Relaxed structures: Pm-3m HfRu(110) on Cm B4C(010)

8 cells of HfRu(110) on 3 of B4C(010), with [1-12] along [101]; the film is strained by +3.1% and −4.1% in the plane and +1.1% along its normal. The learned potential PET-MAD placed the film on the substrate, for up to three pairs of terminations. DFT then relaxed up to 6 Å on each side of the interface, with the rest of the substrate held and the rest of the film rigid, and the same atoms of each slab alone.

The interface (216 B, 54 C, 48 Hf and 48 Ru atoms), relaxed in r2SCAN+rVV10:
366
Lattice="0.8306 7.6664 0 -15.1239 0 0 0 0 43.2" pbc="T T F"
B -12.12 4.873 6.765
B -7.078 4.873 6.765
B -2.037 4.873 6.765
B -10.714 5.702 6.758
B -5.673 5.702 6.758
B -0.632 5.702 6.758
B -10.716 4.168 7.292
B -5.674 4.168 7.292
B -0.633 4.168 7.292
B -12.113 6.408 7.301
B -7.071 6.408 7.301
B -2.03 6.408 7.301
B -11.825 1.477 7.819
B -6.783 1.477 7.819
B -1.742 1.477 7.819
B -12.228 3.764 8.068
B -7.187 3.764 8.068
B -2.145 3.764 8.068
C -13.065 5.303 8.098
B -9.62 5.272 8.078
C -8.024 5.303 8.098
B -4.579 5.272 8.078
C -2.983 5.303 8.098
B 0.462 5.272 8.078
B -10.565 6.823 8.053
B -5.524 6.823 8.053
B -0.483 6.823 8.053
C -10.816 0.559 8.18
C -5.774 0.559 8.18
C -0.733 0.559 8.18
C -12.85 2.388 8.171
C -7.809 2.388 8.171
C -2.768 2.388 8.171
B -10.659 4.009 9.014
B -5.618 4.009 9.014
B -0.577 4.009 9.014
B -12.153 6.585 9.011
B -7.111 6.585 9.011
B -2.07 6.585 9.011
B -10.041 1.019 9.428
B -5 1.019 9.428
B 0.041 1.019 9.428
B -13.591 1.908 9.436
B -8.55 1.908 9.436
B -3.508 1.908 9.436
B -12.164 4.847 9.517
B -7.123 4.847 9.517
B -2.081 4.847 9.517
B -10.648 5.761 9.501
B -5.606 5.761 9.501
B -0.565 5.761 9.501
B -13.601 0.198 9.978
B -8.56 0.198 9.978
B -3.519 0.198 9.978
B -10.046 2.723 9.986
B -5.004 2.723 9.986
B 0.037 2.723 9.986
B -10.086 0.007 10.875
B -5.045 0.007 10.875
B -0.004 0.007 10.875
B -12.582 1.413 10.877
B -7.541 1.413 10.877
B -2.5 1.413 10.877
C -10.943 1.499 10.883
C -5.901 1.499 10.883
C -0.86 1.499 10.883
B -13.553 2.926 10.871
B -8.512 2.926 10.871
B -3.47 2.926 10.871
C -12.869 4.381 10.877
C -7.828 4.381 10.877
C -2.786 4.381 10.877
B -13.949 5.317 10.921
B -8.908 5.317 10.921
B -3.867 5.317 10.921
C -9.982 6.261 10.871
C -4.94 6.261 10.871
C 0.101 6.261 10.871
B -13.594 0.189 11.783
B -8.553 0.189 11.783
B -3.511 0.189 11.783
B -10.053 2.734 11.775
B -5.011 2.734 11.775
B 0.03 2.734 11.775
B -12.149 4.849 12.234
B -7.108 4.849 12.234
B -2.067 4.849 12.234
B -10.652 5.756 12.248
B -5.611 5.756 12.248
B -0.57 5.756 12.248
B -10.044 1.016 12.311
B -5.003 1.016 12.311
B 0.039 1.016 12.311
B -13.588 1.923 12.297
B -8.547 1.923 12.297
B -3.506 1.923 12.297
B -10.658 4.022 12.762
B -5.617 4.022 12.762
B -0.575 4.022 12.762
B -12.158 6.567 12.77
B -7.117 6.567 12.77
B -2.075 6.567 12.77
C -10.776 0.557 13.67
C -5.735 0.557 13.67
C -0.693 0.557 13.67
B -11.865 1.486 13.67
B -6.824 1.486 13.67
B -1.782 1.486 13.67
C -12.928 2.435 13.67
C -7.887 2.435 13.67
C -2.846 2.435 13.67
B -12.188 3.832 13.67
B -7.147 3.832 13.67
B -2.106 3.832 13.67
C -13.044 5.339 13.67
B -9.655 5.252 13.67
C -8.003 5.339 13.67
B -4.614 5.252 13.67
C -2.962 5.339 13.67
B 0.427 5.252 13.67
B -10.62 6.772 13.67
B -5.578 6.772 13.67
B -0.537 6.772 13.67
B -10.658 4.022 14.579
B -5.617 4.022 14.579
B -0.575 4.022 14.579
B -12.158 6.567 14.571
B -7.117 6.567 14.571
B -2.075 6.567 14.571
B -10.044 1.016 15.03
B -5.003 1.016 15.03
B 0.039 1.016 15.03
B -13.588 1.923 15.044
B -8.547 1.923 15.044
B -3.506 1.923 15.044
B -12.149 4.849 15.107
B -7.108 4.849 15.107
B -2.067 4.849 15.107
B -10.652 5.756 15.093
B -5.611 5.756 15.093
B -0.57 5.756 15.093
B -13.594 0.189 15.558
B -8.553 0.189 15.558
B -3.511 0.189 15.558
B -10.053 2.734 15.566
B -5.011 2.734 15.566
B 0.03 2.734 15.566
B -12.591 1.418 16.466
B -7.55 1.418 16.466
B -2.509 1.418 16.466
C -10.939 1.506 16.466
C -5.897 1.506 16.466
C -0.856 1.506 16.466
B -13.556 2.938 16.466
B -8.514 2.938 16.466
B -3.473 2.938 16.466
C -12.881 4.39 16.466
C -7.84 4.39 16.466
C -2.799 4.39 16.466
B -13.97 5.319 16.466
B -8.929 5.319 16.466
B -3.888 5.319 16.466
C -9.992 6.268 16.466
C -4.951 6.268 16.466
C 0.09 6.268 16.466
B -9.252 7.665 16.466
B -4.211 7.665 16.466
B 0.83 7.665 16.466
B -13.594 0.189 17.375
B -8.553 0.189 17.375
B -3.511 0.189 17.375
B -10.053 2.734 17.366
B -5.011 2.734 17.366
B 0.03 2.734 17.366
B -12.149 4.849 17.826
B -7.108 4.849 17.826
B -2.067 4.849 17.826
B -10.652 5.756 17.839
B -5.611 5.756 17.839
B -0.57 5.756 17.839
B -10.044 1.016 17.903
B -5.003 1.016 17.903
B 0.039 1.016 17.903
B -13.588 1.923 17.889
B -8.547 1.923 17.889
B -3.506 1.923 17.889
B -10.658 4.022 18.353
B -5.617 4.022 18.353
B -0.575 4.022 18.353
B -12.158 6.567 18.362
B -7.117 6.567 18.362
B -2.075 6.567 18.362
C -10.78 0.552 19.25
C -0.707 0.553 19.242
B -11.876 1.48 19.242
B -6.814 1.495 19.249
B -1.792 1.487 19.248
B -12.191 3.835 19.241
C -13.049 5.324 19.247
C -5.727 0.563 19.27
C -12.931 2.44 19.251
C -7.885 2.439 19.253
C -2.858 2.436 19.276
B -2.11 3.838 19.279
B -7.155 3.852 19.278
B 0.427 5.24 19.276
B -9.649 5.269 19.26
B -4.615 5.256 19.286
C -2.962 5.338 19.278
C -8.004 5.354 19.258
B -10.62 6.765 19.258
B -5.578 6.772 19.28
B -0.536 6.753 19.282
B -10.662 4.041 20.117
B -12.168 6.531 20.117
B -5.637 4.043 20.19
B -0.581 4.011 20.186
B -2.061 6.544 20.178
B -7.109 6.582 20.173
B -10.057 1.014 20.599
B -5.001 1.02 20.63
B 0.037 0.991 20.585
B -13.591 1.906 20.607
B -3.515 1.925 20.649
B -8.569 1.956 20.61
B -12.131 4.81 20.685
B -7.137 4.89 20.741
B -10.675 5.763 20.701
B -5.615 5.762 20.743
B -2.062 4.84 20.756
B -0.542 5.711 20.752
B -13.593 0.151 21.036
B -10.102 2.774 21.067
B -8.556 0.189 21.189
B -3.497 0.157 21.159
B 0.015 2.729 21.191
B -5.045 2.773 21.185
B -12.573 1.349 21.94
C -10.967 1.53 21.925
B -2.489 1.373 22.047
C -0.849 1.429 22.022
B -7.566 1.503 22.041
C -5.923 1.568 22.041
B -8.595 3.065 21.964
C -12.778 4.302 22.017
C -7.99 4.509 22.022
B -14.269 7.527 21.952
B -4.204 7.615 22.046
B -13.498 2.912 22.074
B -3.484 2.979 22.059
C -2.813 4.381 22.069
B -9.105 5.398 22.114
C 0.205 6.139 22.07
C -4.95 6.268 22.098
B -9.32 7.642 22.088
C -10.196 6.324 22.173
B -3.865 5.338 22.312
B -13.688 5.381 22.354
B -13.516 0.033 22.826
B -10.146 2.763 22.826
B -3.492 0.172 23.009
B -8.553 0.307 23.005
B 0.057 2.6 22.986
B -5.039 2.794 23.022
B -15.008 0.878 23.31
B -10.089 1.164 23.321
B -13.531 1.72 23.341
B -8.65 2.057 23.324
B -5.038 1.06 23.361
B -3.496 1.884 23.395
Ru -11.944 5.776 23.661
Hf -2.83 4.043 24.347
Hf -8.148 4.631 24.388
Hf -4.93 6.568 24.37
Hf 0.506 6.048 24.479
Hf -12.559 3.302 24.802
Ru -5.65 4.064 24.928
Ru -2.117 6.54 24.915
Hf -10.326 7.477 24.924
Hf -1.664 1.184 24.953
Hf -6.956 1.768 24.957
Ru -0.227 3.456 25.018
Ru -13.89 0.673 25.148
Ru -9.874 2.371 25.068
Ru -7.533 7.14 25.051
Ru -4.327 1.474 25.312
Hf -10.595 3.936 27.131
Hf -1.137 4.863 27.12
Hf -6.646 5.759 27.135
Hf -12.303 6.696 27.111
Ru -11.86 1.498 27.231
Hf -14.623 2.012 27.243
Ru -7.857 3.366 27.204
Ru -13.429 4.37 27.248
Ru -3.894 5.309 27.221
Ru 0.065 7.259 27.22
Ru -6.329 0.499 27.301
Hf -9.108 0.97 27.25
Ru -2.294 2.453 27.29
Hf -5.053 2.95 27.268
Ru -9.466 6.282 27.274
Hf -2.729 7.66 27.254
Hf -11.109 0.043 29.491
Ru -13.86 0.512 29.519
Hf -1.517 1.005 29.507
Hf -7.094 1.957 29.513
Ru -9.873 2.457 29.515
Hf -12.63 2.926 29.492
Ru -0.321 3.416 29.54
Hf -3.081 3.889 29.509
Ru -5.893 4.358 29.538
Hf -8.661 4.841 29.493
Ru -11.451 5.314 29.517
Hf -14.242 5.792 29.485
Ru -1.891 6.268 29.539
Hf -4.698 6.74 29.512
Ru -7.461 7.217 29.546
Ru -4.306 1.481 29.564
Hf -3.517 0.044 31.806
Ru -6.3 0.524 31.806
Hf -9.084 1.003 31.806
Ru -11.868 1.482 31.806
Hf -14.652 1.961 31.806
Ru -2.312 2.44 31.806
Hf -5.096 2.919 31.806
Ru -7.879 3.398 31.806
Hf -10.663 3.878 31.806
Ru -13.447 4.357 31.806
Hf -1.107 4.836 31.806
Ru -3.891 5.315 31.806
Hf -6.675 5.794 31.806
Ru -9.458 6.273 31.806
Hf -12.242 6.753 31.806
Ru 0.098 7.232 31.806
Ru -13.86 0.522 34.104
Ru -4.304 1.481 34.104
Ru -9.872 2.439 34.104
Ru -0.315 3.397 34.104
Ru -5.883 4.356 34.104
Ru -11.451 5.314 34.104
Ru -1.895 6.272 34.104
Ru -7.462 7.231 34.104
Hf -11.076 0.041 34.161
Hf -1.52 1 34.161
Hf -7.087 1.958 34.161
Hf -12.655 2.916 34.161
Hf -3.099 3.874 34.161
Hf -8.666 4.833 34.161
Hf -14.234 5.791 34.161
Hf -4.678 6.749 34.161
Ru -6.296 0.521 36.254
Ru -11.864 1.479 36.254
Ru -2.308 2.437 36.254
Ru -7.875 3.396 36.254
Ru -13.443 4.354 36.254
Ru -3.887 5.312 36.254
Ru -9.454 6.271 36.254
Ru 0.102 7.229 36.254
Hf -3.512 0.042 36.492
Hf -9.08 1 36.492
Hf -14.648 1.958 36.492
Hf -5.091 2.917 36.492
Hf -10.659 3.875 36.492
Hf -1.103 4.833 36.492
Hf -6.67 5.792 36.492
Hf -12.238 6.75 36.492

The strained slab of Pm-3m HfRu(110) alone (48 Hf and 48 Ru atoms), relaxed in r2SCAN+rVV10:
96
Lattice="0.8306 7.6664 0 -15.1239 0 0 0 0 25.6" pbc="T T F"
Hf -1.538 0.95 7.021
Hf -7.106 1.908 7.021
Hf -12.674 2.866 7.021
Hf -3.117 3.825 7.021
Hf -8.685 4.783 7.021
Hf -14.252 5.741 7.021
Hf -4.696 6.7 7.021
Hf -10.264 7.658 7.022
Ru -13.878 0.471 7.237
Ru -4.322 1.429 7.237
Ru -9.89 2.388 7.237
Ru -0.333 3.346 7.237
Ru -5.901 4.304 7.237
Ru -11.469 5.262 7.237
Ru -1.913 6.22 7.237
Ru -7.48 7.179 7.237
Hf -9.1 0.95 9.337
Hf -14.668 1.908 9.337
Hf -5.112 2.867 9.337
Hf -10.68 3.825 9.337
Hf -1.123 4.783 9.337
Hf -6.691 5.742 9.337
Hf -12.259 6.7 9.337
Hf -2.702 7.658 9.337
Ru -6.317 0.471 9.391
Ru -11.885 1.43 9.391
Ru -2.328 2.388 9.391
Ru -7.896 3.346 9.391
Ru -13.464 4.305 9.391
Ru -3.908 5.263 9.391
Ru -9.475 6.221 9.391
Ru 0.081 7.179 9.391
Ru -13.88 0.473 11.674
Hf -1.54 0.952 11.655
Ru -4.323 1.431 11.674
Hf -7.107 1.91 11.655
Ru -9.891 2.389 11.674
Hf -12.675 2.868 11.655
Ru -0.335 3.348 11.674
Hf -3.119 3.827 11.655
Ru -5.902 4.306 11.674
Hf -8.686 4.785 11.655
Ru -11.47 5.264 11.674
Hf -14.254 5.743 11.655
Ru -1.914 6.223 11.674
Hf -4.698 6.701 11.655
Ru -7.481 7.181 11.675
Hf -10.265 7.66 11.655
Ru -6.319 0.474 13.951
Hf -9.102 0.953 13.951
Ru -11.886 1.432 13.951
Hf -14.67 1.912 13.951
Ru -2.33 2.391 13.951
Hf -5.114 2.87 13.951
Ru -7.898 3.349 13.951
Hf -10.681 3.828 13.951
Ru -13.465 4.307 13.951
Hf -1.125 4.787 13.951
Ru -3.909 5.266 13.951
Hf -6.693 5.745 13.951
Ru -9.477 6.224 13.951
Hf -12.26 6.703 13.951
Ru 0.08 7.182 13.951
Hf -2.704 7.661 13.951
Ru -13.879 0.473 16.249
Ru -4.322 1.431 16.249
Ru -9.89 2.389 16.249
Ru -0.334 3.348 16.249
Ru -5.901 4.306 16.249
Ru -11.469 5.264 16.249
Ru -1.913 6.223 16.249
Ru -7.48 7.181 16.249
Hf -1.538 0.95 16.306
Hf -7.106 1.908 16.306
Hf -12.673 2.867 16.306
Hf -3.117 3.825 16.306
Hf -8.685 4.783 16.306
Hf -14.252 5.742 16.306
Hf -4.696 6.7 16.306
Hf -10.264 7.658 16.306
Ru -6.314 0.471 18.399
Ru -11.882 1.429 18.399
Ru -2.326 2.388 18.399
Ru -7.894 3.346 18.399
Ru -13.461 4.304 18.399
Ru -3.905 5.263 18.399
Ru -9.473 6.221 18.399
Ru 0.084 7.179 18.399
Hf -9.098 0.951 18.637
Hf -14.666 1.909 18.637
Hf -5.11 2.867 18.637
Hf -10.677 3.826 18.637
Hf -1.121 4.784 18.637
Hf -6.689 5.742 18.637
Hf -12.256 6.7 18.637
Hf -2.7 7.659 18.637

The interface (216 B, 54 C, 48 Hf and 48 Ru atoms), relaxed in r2SCAN+rVV10:
366
Lattice="0.8306 7.6664 0 -15.1239 0 0 0 0 43.2" pbc="T T F"
B -13.189 0.155 6.726
B -8.148 0.155 6.726
B -3.107 0.155 6.726
B -13.478 1.666 6.974
B -8.437 1.666 6.974
B -3.396 1.666 6.974
B -14.651 0.518 7.355
B -9.61 0.518 7.355
B -4.569 0.518 7.355
B -12.177 6.344 7.468
B -7.136 6.344 7.468
B -2.095 6.344 7.468
B -12.078 1.214 7.819
B -7.037 1.214 7.819
B -1.996 1.214 7.819
C -12.891 2.494 8.12
C -7.85 2.494 8.12
C -2.809 2.494 8.12
C -10.808 0.466 8.211
C -5.767 0.466 8.211
C -0.726 0.466 8.211
B -12.223 3.897 8.275
B -7.181 3.897 8.275
B -2.14 3.897 8.275
C -13.074 5.29 8.272
C -8.033 5.29 8.272
C -2.992 5.29 8.272
B -10.648 6.657 8.264
B -5.606 6.657 8.264
B -0.565 6.657 8.264
B -9.688 5.214 8.384
B -4.647 5.214 8.384
B 0.395 5.214 8.384
B -10.693 4.025 9.148
B -5.651 4.025 9.148
B -0.61 4.025 9.148
B -12.159 6.535 9.22
B -7.118 6.535 9.22
B -2.076 6.535 9.22
B -10.07 1.012 9.569
B -5.028 1.012 9.569
B 0.013 1.012 9.569
B -13.561 1.953 9.559
B -8.519 1.953 9.559
B -3.478 1.953 9.559
B -12.161 4.85 9.727
B -7.12 4.85 9.727
B -2.079 4.85 9.727
B -10.693 5.741 9.736
B -5.651 5.741 9.736
B -0.61 5.741 9.736
B -13.591 0.205 10.106
B -8.549 0.205 10.106
B -3.508 0.205 10.106
B -10.067 2.73 10.09
B -5.026 2.73 10.09
B 0.015 2.73 10.09
B -10.089 0.014 11.015
B -5.047 0.014 11.015
B -0.006 0.014 11.015
B -12.58 1.423 10.995
B -7.539 1.423 10.995
B -2.498 1.423 10.995
C -10.943 1.492 10.996
C -5.902 1.492 10.996
C -0.86 1.492 10.996
B -13.555 2.927 11.012
B -8.513 2.927 11.012
B -3.472 2.927 11.012
C -9.975 6.282 11.044
C -4.933 6.282 11.044
C 0.108 6.282 11.044
C -12.891 4.367 11.054
C -7.85 4.367 11.054
C -2.809 4.367 11.054
B -13.966 5.31 11.056
B -8.925 5.31 11.056
B -3.884 5.31 11.056
B -13.594 0.189 11.922
B -8.553 0.189 11.922
B -3.511 0.189 11.922
B -10.053 2.734 11.914
B -5.011 2.734 11.914
B 0.03 2.734 11.914
B -13.588 1.923 12.436
B -8.547 1.923 12.436
B -3.506 1.923 12.436
B -12.149 4.849 12.373
B -7.108 4.849 12.373
B -2.067 4.849 12.373
B -10.652 5.756 12.387
B -5.611 5.756 12.387
B -0.57 5.756 12.387
B -10.044 1.016 12.45
B -5.003 1.016 12.45
B 0.039 1.016 12.45
B -10.658 4.022 12.901
B -5.617 4.022 12.901
B -0.575 4.022 12.901
B -12.158 6.567 12.909
B -7.117 6.567 12.909
B -2.075 6.567 12.909
C -10.776 0.557 13.81
C -5.735 0.557 13.81
C -0.693 0.557 13.81
B -11.865 1.486 13.81
B -6.824 1.486 13.81
B -1.782 1.486 13.81
C -12.928 2.435 13.81
C -7.887 2.435 13.81
C -2.846 2.435 13.81
B -12.188 3.832 13.81
B -7.147 3.832 13.81
B -2.106 3.832 13.81
C -13.044 5.339 13.81
B -9.655 5.252 13.81
C -8.003 5.339 13.81
B -4.614 5.252 13.81
C -2.962 5.339 13.81
B 0.427 5.252 13.81
B -10.62 6.772 13.81
B -5.578 6.772 13.81
B -0.537 6.772 13.81
B -10.658 4.022 14.718
B -5.617 4.022 14.718
B -0.575 4.022 14.718
B -12.158 6.567 14.71
B -7.117 6.567 14.71
B -2.075 6.567 14.71
B -10.044 1.016 15.169
B -5.003 1.016 15.169
B 0.039 1.016 15.169
B -13.588 1.923 15.183
B -8.547 1.923 15.183
B -3.506 1.923 15.183
B -12.149 4.849 15.246
B -7.108 4.849 15.246
B -2.067 4.849 15.246
B -10.652 5.756 15.232
B -5.611 5.756 15.232
B -0.57 5.756 15.232
B -13.594 0.189 15.697
B -8.553 0.189 15.697
B -3.511 0.189 15.697
B -10.053 2.734 15.705
B -5.011 2.734 15.705
B 0.03 2.734 15.705
B -12.591 1.418 16.605
B -7.55 1.418 16.605
B -2.509 1.418 16.605
C -10.939 1.506 16.605
C -5.897 1.506 16.605
C -0.856 1.506 16.605
B -13.556 2.938 16.605
B -8.514 2.938 16.605
B -3.473 2.938 16.605
C -12.881 4.39 16.605
C -7.84 4.39 16.605
C -2.799 4.39 16.605
B -13.97 5.319 16.605
B -8.929 5.319 16.605
B -3.888 5.319 16.605
C -9.992 6.268 16.605
C -4.951 6.268 16.605
C 0.09 6.268 16.605
B -9.252 7.665 16.605
B -4.211 7.665 16.605
B 0.83 7.665 16.605
B -13.594 0.189 17.514
B -8.553 0.189 17.514
B -3.511 0.189 17.514
B -10.053 2.734 17.506
B -5.011 2.734 17.506
B 0.03 2.734 17.506
B -10.044 1.016 18.042
B -5.003 1.016 18.042
B 0.039 1.016 18.042
B -13.588 1.923 18.028
B -8.547 1.923 18.028
B -3.506 1.923 18.028
B -12.149 4.849 17.965
B -7.108 4.849 17.965
B -2.067 4.849 17.965
B -10.652 5.756 17.979
B -5.611 5.756 17.979
B -0.57 5.756 17.979
B -10.658 4.022 18.492
B -5.617 4.022 18.492
B -0.575 4.022 18.492
B -12.158 6.567 18.501
B -7.117 6.567 18.501
B -2.075 6.567 18.501
C -5.719 0.533 19.386
C -0.673 0.545 19.393
C -10.767 0.56 19.399
B -11.86 1.489 19.427
B -6.814 1.469 19.424
B -1.776 1.461 19.424
C -12.918 2.45 19.398
C -7.873 2.429 19.404
C -2.829 2.418 19.396
B -12.197 3.847 19.408
B -7.145 3.829 19.409
B -2.105 3.82 19.392
B -4.622 5.235 19.429
B -9.666 5.26 19.411
C -8.01 5.341 19.405
C -2.971 5.32 19.398
B 0.434 5.268 19.386
C -13.058 5.356 19.387
B -10.628 6.781 19.389
B -5.579 6.753 19.417
B -0.529 6.774 19.393
B -0.559 4.03 20.274
B -2.088 6.525 20.272
B -12.182 6.601 20.308
B -7.112 6.571 20.335
B -10.695 4.049 20.352
B -5.627 3.999 20.362
B -4.956 0.937 20.721
B -10.001 1.011 20.738
B 0.097 1.008 20.713
B -3.442 1.839 20.777
B -13.572 1.936 20.768
B -8.525 1.918 20.781
B -2.099 4.842 20.794
B -12.288 4.895 20.839
B -7.197 4.865 20.847
B -10.688 5.803 20.808
B -0.569 5.782 20.803
B -5.602 5.728 20.867
B -3.489 0.073 21.295
B -13.578 0.228 21.319
B -8.541 0.204 21.301
B -10.058 2.743 21.321
B -4.942 2.652 21.32
B 0.008 2.738 21.255
C -0.825 1.53 22.008
C -5.845 1.324 22.131
B -2.387 1.299 22.117
B -12.573 1.497 22.135
C -10.925 1.498 22.148
C -13.287 4.525 22.146
C -8.068 4.458 22.144
C -10.06 6.463 22.141
B -4.221 7.574 22.115
B -15.099 0.146 22.226
B -10.072 0.093 22.209
B -7.501 1.384 22.186
B -13.614 2.933 22.205
C -2.611 4.282 22.196
B -3.367 2.785 22.253
B -8.469 2.85 22.262
B 0.323 5.145 22.313
C -4.896 6.15 22.274
C -0.143 6.62 22.296
B -9.426 5.137 22.466
B -0.954 4.164 22.909
B -3.734 5.291 22.924
B -1.592 7.311 22.859
B -4.845 2.306 23.069
B -0.109 2.614 23.059
B -10.078 2.66 23.051
B -12.37 5.103 23.22
B -7.12 4.463 23.328
B -10.837 5.853 23.33
B -5.391 5.179 23.431
B -10.701 4.22 23.487
B -2.158 5.105 23.609
B -5.795 3.571 23.81
Hf -11.62 0.523 24.308
Hf -5.348 7.348 24.54
Hf -2.373 1.516 24.569
Hf 0.232 6.319 24.624
Hf -7.895 2.475 24.717
Hf -13.294 3.321 24.674
Ru -14.523 0.955 24.793
Ru -2.567 6.708 24.923
Ru -8.935 0.105 25.014
Ru -1.004 3.807 24.986
Ru -10.595 2.949 25.131
Hf -9.233 5.403 25.123
Ru -12.086 5.806 25.088
Ru -5.137 2.103 25.2
Hf -3.871 4.373 25.151
Ru -6.581 4.944 25.29
Ru -1.422 0.068 27.139
Hf -12.917 7.283 27.118
Hf -4.191 0.536 27.206
Hf -9.774 1.48 27.2
Ru -12.568 1.983 27.203
Hf -0.197 2.414 27.152
Ru -14.145 4.843 27.186
Hf -1.737 5.351 27.249
Ru -6.966 1.058 27.302
Ru -2.968 2.929 27.307
Ru -8.577 3.926 27.33
Hf -11.385 4.366 27.302
Ru -4.548 5.844 27.328
Hf -7.315 6.411 27.321
Ru -10.15 6.779 27.294
Hf -5.835 3.43 27.41
Hf -11.781 0.562 29.516
Ru -14.55 1.031 29.518
Hf -2.185 1.51 29.52
Hf -13.367 3.423 29.523
Ru -0.981 3.909 29.541
Ru -12.149 5.827 29.547
Hf 0.234 6.308 29.508
Ru -8.989 0.092 29.586
Ru -4.969 1.992 29.585
Hf -7.808 2.468 29.571
Ru -10.57 2.944 29.57
Hf -3.751 4.393 29.562
Ru -6.567 4.885 29.602
Hf -9.36 5.356 29.557
Ru -2.547 6.791 29.551
Hf -5.335 7.285 29.567
Ru -1.411 0.079 31.844
Hf -4.195 0.558 31.844
Ru -6.979 1.037 31.844
Hf -9.763 1.516 31.844
Ru -12.547 1.995 31.844
Hf -0.206 2.474 31.844
Ru -2.99 2.954 31.844
Hf -5.774 3.433 31.844
Ru -8.558 3.912 31.844
Hf -11.342 4.391 31.844
Ru -14.126 4.87 31.844
Hf -1.786 5.349 31.844
Ru -4.569 5.828 31.844
Hf -7.353 6.308 31.844
Ru -10.137 6.787 31.844
Hf -12.921 7.266 31.844
Ru -8.971 0.077 34.142
Ru -14.539 1.036 34.142
Ru -4.983 1.994 34.142
Ru -10.55 2.952 34.142
Ru -0.994 3.911 34.142
Ru -6.562 4.869 34.142
Ru -12.129 5.827 34.142
Ru -2.573 6.785 34.142
Hf -11.755 0.554 34.199
Hf -2.198 1.513 34.199
Hf -7.766 2.471 34.199
Hf -13.334 3.429 34.199
Hf -3.777 4.388 34.199
Hf -9.345 5.346 34.199
Hf 0.211 6.304 34.199
Hf -5.356 7.263 34.199
Ru -1.407 0.076 36.292
Ru -6.975 1.034 36.292
Ru -12.542 1.992 36.292
Ru -2.986 2.951 36.292
Ru -8.554 3.909 36.292
Ru -14.121 4.867 36.292
Ru -4.565 5.825 36.292
Ru -10.133 6.784 36.292
Hf -4.191 0.555 36.53
Hf -9.759 1.513 36.53
Hf -0.202 2.472 36.53
Hf -5.77 3.43 36.53
Hf -11.338 4.388 36.53
Hf -1.781 5.347 36.53
Hf -7.349 6.305 36.53
Hf -12.917 7.263 36.53
